Relaxed structures from a DFT study of these cases:
- P in place of one Rh atom 0.2 Å below the Al/Rh-terminated RhAl(110) surface
- P in place of one Rh atom 2.3 Å below the Al/Rh-terminated RhAl(110) surface
- P in place of one Rh atom 4.3 Å below the Al/Rh-terminated RhAl(110) surface

They can include metastable forms, forms that only their symmetry keeps from distorting, and reference structures, such as a clean host or a free molecule. Many lattices were held, and may come from another functional. Learned potentials proposed many of the starting structures, and made any amorphous part.

A slab (36 Al, 1 P and 35 Rh atoms), relaxed in rev-vdW-DF2 with the first 24 atoms held:
72
Lattice="8.9631 0 0 -2.9877 8.4505 0 0 0 24.1" pbc="T T F"
Rh 4.482 0 5.5
Al 1.992 0.704 5.5
Rh -0.498 1.408 5.5
Al 5.975 2.113 5.5
Rh 3.486 2.817 5.5
Al 0.996 3.521 5.5
Rh -1.494 4.225 5.5
Al 4.979 4.929 5.5
Rh 2.49 5.634 5.5
Al 0 6.338 5.5
Rh -2.49 7.042 5.5
Al 3.984 7.746 5.5
Al 0 0 7.613
Rh 6.473 0.704 7.613
Al 3.984 1.408 7.613
Rh 1.494 2.113 7.613
Al -0.996 2.817 7.613
Rh 5.477 3.521 7.613
Al 2.988 4.225 7.613
Rh 0.498 4.929 7.613
Al -1.992 5.634 7.613
Rh 4.482 6.338 7.613
Al 1.992 7.042 7.613
Rh -0.498 7.746 7.613
Al 1.992 0.705 9.72
Rh 8.463 1.409 9.718
Al 5.972 2.111 9.712
Rh 3.478 2.814 9.709
Al 0.994 3.524 9.718
Rh -1.494 4.226 9.722
Al 4.979 4.929 9.709
Rh 2.488 5.636 9.723
Al 0.002 6.335 9.717
Rh -2.48 7.045 9.712
Al 3.987 7.748 9.711
Rh 1.495 8.45 9.721
Al 0.009 -0.001 11.842
Rh 6.475 0.703 11.823
Al 3.978 1.404 11.841
Rh 1.491 2.119 11.818
Al -0.997 2.821 11.839
Rh 5.459 3.514 11.804
Al 2.982 4.228 11.835
Rh 0.495 4.932 11.83
Al -1.99 5.635 11.842
Rh 4.501 6.345 11.804
Al 1.995 7.043 11.846
Rh -0.492 7.738 11.823
Al 1.991 0.711 13.933
Rh -0.491 1.421 13.894
Rh 3.472 2.823 13.896
Rh -1.481 4.229 13.895
Rh 2.471 5.627 13.89
Rh -2.463 7.047 13.917
Rh 1.477 8.44 13.918
Al 5.965 2.109 13.956
Al 4.985 4.931 13.952
Al 3.991 7.743 13.961
Al 0.975 3.576 14.057
Al 0.016 6.292 14.054
Rh 1.508 2.071 15.934
Rh 5.502 3.519 15.947
Rh 4.462 6.323 15.944
Rh 6.476 0.704 15.954
Rh -0.492 7.742 16.026
Al 4.013 1.412 16.141
Al -0.988 2.824 16.09
Al 2.992 4.223 16.087
Al 5.953 8.426 16.138
Al 6.921 5.606 16.19
Al 2.043 7.039 16.187
P 0.151 5.884 17.282

A slab (36 Al, 1 P and 35 Rh atoms), relaxed in rev-vdW-DF2 with the first 24 atoms held:
72
Lattice="8.9631 0 0 -2.9877 8.4505 0 0 0 24.1" pbc="T T F"
Rh 4.482 0 5.5
Al 1.992 0.704 5.5
Rh -0.498 1.408 5.5
Al 5.975 2.113 5.5
Rh 3.486 2.817 5.5
Al 0.996 3.521 5.5
Rh -1.494 4.225 5.5
Al 4.979 4.929 5.5
Rh 2.49 5.634 5.5
Al 0 6.338 5.5
Rh -2.49 7.042 5.5
Al 3.984 7.746 5.5
Al 0 0 7.613
Rh 6.473 0.704 7.613
Al 3.984 1.408 7.613
Rh 1.494 2.113 7.613
Al -0.996 2.817 7.613
Rh 5.477 3.521 7.613
Al 2.988 4.225 7.613
Rh 0.498 4.929 7.613
Al -1.992 5.634 7.613
Rh 4.482 6.338 7.613
Al 1.992 7.042 7.613
Rh -0.498 7.746 7.613
Al 1.998 0.701 9.711
Rh -0.496 1.408 9.72
Al 5.972 2.112 9.709
Rh 3.477 2.813 9.714
Al 0.998 3.525 9.712
Rh -1.491 4.228 9.719
Al 4.975 4.928 9.71
Rh 2.493 5.636 9.731
Al 0.004 6.342 9.714
Rh 6.47 7.042 9.72
Al 3.984 7.744 9.714
Rh 1.5 8.449 9.727
Al 0.011 0.002 11.834
Rh 6.481 0.7 11.826
Al 3.99 1.408 11.848
Rh 1.504 2.114 11.815
Al -0.996 2.817 11.821
Rh 5.46 3.517 11.799
Rh 0.506 4.939 11.822
Al -1.989 5.641 11.821
Rh 4.475 6.335 11.847
Rh -0.485 7.754 11.82
Al 2.986 4.227 11.851
Al 1.996 7.028 11.869
Rh -1.476 4.246 13.848
Rh -0.468 1.422 13.905
Al 5.988 2.106 13.947
Rh 3.508 2.826 13.923
Al 0.986 3.526 13.922
Rh -2.454 7.055 13.887
Rh 1.51 8.433 13.921
Al 2.009 0.741 13.969
Al 4.996 4.94 13.975
Rh 2.455 5.589 14.001
Al 0.009 6.333 14.022
Al 4.004 7.748 13.969
Rh 5.627 3.531 15.941
Rh -0.493 7.846 15.948
Rh 6.523 0.71 15.964
Rh 1.524 2.287 15.986
Rh 4.551 6.388 15.966
Al -0.976 2.802 16.095
Al -1.963 5.674 16.059
Al 0.051 0.063 16.164
Al 4.051 1.446 16.166
Al 2.061 7.08 16.151
Al 3.332 4.227 16.333
P 0.994 4.661 16.317

A slab (36 Al, 1 P and 35 Rh atoms), relaxed in rev-vdW-DF2 with the first 24 atoms held:
72
Lattice="8.9631 0 0 -2.9877 8.4505 0 0 0 24.1" pbc="T T F"
Rh 4.482 0 5.5
Al 1.992 0.704 5.5
Rh -0.498 1.408 5.5
Al 5.975 2.113 5.5
Rh 3.486 2.817 5.5
Al 0.996 3.521 5.5
Rh -1.494 4.225 5.5
Al 4.979 4.929 5.5
Rh 2.49 5.634 5.5
Al 0 6.338 5.5
Rh -2.49 7.042 5.5
Al 3.984 7.746 5.5
Al 0 0 7.613
Rh 6.473 0.704 7.613
Al 3.984 1.408 7.613
Rh 1.494 2.113 7.613
Al -0.996 2.817 7.613
Rh 5.477 3.521 7.613
Al 2.988 4.225 7.613
Rh 0.498 4.929 7.613
Al -1.992 5.634 7.613
Rh 4.482 6.338 7.613
Al 1.992 7.042 7.613
Rh -0.498 7.746 7.613
Al 2.004 0.705 9.717
Rh -0.498 1.406 9.726
Al 5.966 2.103 9.718
Rh 3.482 2.823 9.725
Al 0.993 3.523 9.708
Rh 7.443 4.212 9.7
Al 4.976 4.933 9.707
Rh 2.489 5.637 9.731
Al 0.004 6.338 9.711
Rh -2.463 7.052 9.701
Al 3.983 7.747 9.712
Rh 1.495 8.447 9.729
Rh 6.458 0.689 11.833
Rh 1.505 2.121 11.827
Al 7.948 2.803 11.829
Rh 5.459 3.522 11.83
Rh 0.475 4.92 11.786
Al -1.982 5.638 11.82
Rh 4.506 6.352 11.786
Rh -0.48 7.746 11.836
Al -2.977 8.447 11.834
Al 3.975 1.433 11.853
Al 2.965 4.291 11.889
Al 2.009 6.991 11.926
Rh 4.452 0.079 13.899
Rh 8.441 1.368 13.896
Al 0.926 3.437 13.937
Rh -1.457 4.226 13.896
Al 5.083 4.927 13.931
Rh 6.472 7.032 13.899
Al 1.983 0.708 13.968
Al 5.973 2.123 13.969
Rh 3.439 2.937 13.975
Al 0.082 6.321 13.963
Al 3.927 7.665 13.966
P 2.641 5.219 14.63
Rh 6.464 0.661 15.949
Rh -0.481 7.714 15.945
Rh 1.471 2.07 15.987
Rh 5.507 3.508 15.978
Rh 0.655 4.884 15.972
Rh 4.397 6.208 15.977
Al -1.953 5.607 16.125
Al 5.962 8.401 16.129
Al 3.984 1.394 16.173
Al 7.965 2.796 16.154
Al 1.954 7.138 16.356
Al 3.073 3.955 16.762

A slab (36 Al, 1 P and 35 Rh atoms), relaxed in rev-vdW-DF2 with the first 24 atoms held:
72
Lattice="8.9631 0 0 -2.9877 8.4505 0 0 0 24.1" pbc="T T F"
Rh 4.482 0 5.5
Al 1.992 0.704 5.5
Rh -0.498 1.408 5.5
Al 5.975 2.113 5.5
Rh 3.486 2.817 5.5
Al 0.996 3.521 5.5
Rh -1.494 4.225 5.5
Al 4.979 4.929 5.5
Rh 2.49 5.634 5.5
Al 0 6.338 5.5
Rh -2.49 7.042 5.5
Al 3.984 7.746 5.5
Al 0 0 7.613
Rh 6.473 0.704 7.613
Al 3.984 1.408 7.613
Rh 1.494 2.113 7.613
Al -0.996 2.817 7.613
Rh 5.477 3.521 7.613
Al 2.988 4.225 7.613
Rh 0.498 4.929 7.613
Al -1.992 5.634 7.613
Rh 4.482 6.338 7.613
Al 1.992 7.042 7.613
Rh -0.498 7.746 7.613
Al 2 0.709 9.715
Rh 8.462 1.408 9.726
Al 5.965 2.111 9.715
Rh 3.481 2.823 9.727
Al 0.996 3.519 9.71
Rh 7.452 4.217 9.707
Al 4.977 4.929 9.708
Rh 2.491 5.635 9.729
Al 0.002 6.337 9.708
Rh -2.469 7.052 9.71
Al 3.984 7.746 9.709
Rh 1.496 8.442 9.726
Al 0.016 0.006 11.831
Rh 6.459 0.694 11.828
Al 3.989 1.39 11.832
Rh 1.5 2.118 11.825
Al 7.956 2.815 11.835
Rh 5.462 3.523 11.823
Rh 0.485 4.924 11.798
Al 6.966 5.629 11.825
Rh 4.498 6.348 11.802
Rh -0.481 7.745 11.837
Al 2.963 4.29 11.906
Al 2.012 6.987 11.904
Rh 8.46 1.405 13.893
Rh 3.494 2.794 13.863
Al 1.018 3.573 13.933
Rh 7.454 4.225 13.892
Al 4.905 4.963 13.938
Al 0.005 6.305 13.921
Rh -2.477 7.043 13.91
Al 3.997 7.736 13.924
Al 1.996 0.694 13.977
Al 5.979 2.11 13.968
Rh 1.522 8.386 13.976
P 2.065 6.661 15.596
Rh 1.476 2.149 15.934
Rh 5.459 3.576 15.931
Rh 0.485 4.94 15.941
Rh 4.413 6.383 15.938
Rh 6.452 0.703 16.011
Rh -0.428 7.749 16.017
Al 0.038 0.015 16.129
Al 3.929 1.57 16.084
Al 7.926 2.78 16.127
Al 2.982 4.218 16.07
Al 6.955 5.669 16.104
Al 1.724 8.029 17.554

A slab (36 Al, 1 P and 35 Rh atoms), relaxed in rev-vdW-DF2 with the first 24 atoms held:
72
Lattice="8.9631 0 0 -2.9877 8.4505 0 0 0 24.1" pbc="T T F"
Rh 4.482 0 5.5
Al 1.992 0.704 5.5
Rh -0.498 1.408 5.5
Al 5.975 2.113 5.5
Rh 3.486 2.817 5.5
Al 0.996 3.521 5.5
Rh -1.494 4.225 5.5
Al 4.979 4.929 5.5
Rh 2.49 5.634 5.5
Al 0 6.338 5.5
Rh -2.49 7.042 5.5
Al 3.984 7.746 5.5
Al 0 0 7.613
Rh 6.473 0.704 7.613
Al 3.984 1.408 7.613
Rh 1.494 2.113 7.613
Al -0.996 2.817 7.613
Rh 5.477 3.521 7.613
Al 2.988 4.225 7.613
Rh 0.498 4.929 7.613
Al -1.992 5.634 7.613
Rh 4.482 6.338 7.613
Al 1.992 7.042 7.613
Rh -0.498 7.746 7.613
Al 1.985 0.725 9.734
Rh -0.489 1.411 9.73
Al 5.962 2.099 9.711
Rh 3.477 2.814 9.73
Al 0.982 3.565 9.729
Rh 7.434 4.211 9.688
Al 4.988 4.934 9.708
Rh 2.526 5.65 9.686
Rh -2.476 7.046 9.732
Al 3.991 7.746 9.715
Rh 1.479 8.442 9.733
Al 0.011 6.299 9.788
Rh 6.459 0.671 11.833
Al 7.904 2.74 11.817
Rh 5.506 3.511 11.836
Al 3.086 4.22 11.813
Al -1.95 5.639 11.828
Rh 4.478 6.332 11.834
Al 1.946 7.001 11.829
Rh -0.533 7.837 11.841
Al -0.002 0.006 11.858
Al 3.975 1.415 11.858
Rh 1.452 2.235 11.894
P 0.587 4.674 12.258
Rh 8.465 1.367 13.937
Rh 3.505 2.793 13.935
Rh -1.389 4.198 13.877
Rh 2.426 5.542 13.88
Rh 6.482 7.016 13.91
Rh 1.495 8.422 13.91
Al 1.996 0.69 14.041
Al 5.992 2.092 13.989
Al 5.007 4.908 13.972
Al 3.963 7.697 13.981
Al -0.022 6.396 14.081
Al 1.045 3.366 14.257
Rh 6.479 0.673 15.976
Rh 5.512 3.508 15.963
Rh 4.465 6.287 15.955
Rh 1.525 2.015 16.132
Rh 0.498 4.924 16.065
Rh -0.5 7.734 16.053
Al 4.022 1.385 16.201
Al 7.974 2.787 16.244
Al 3 4.183 16.242
Al 6.971 5.615 16.203
Al 2 7.02 16.197
Al 5.958 8.386 16.201
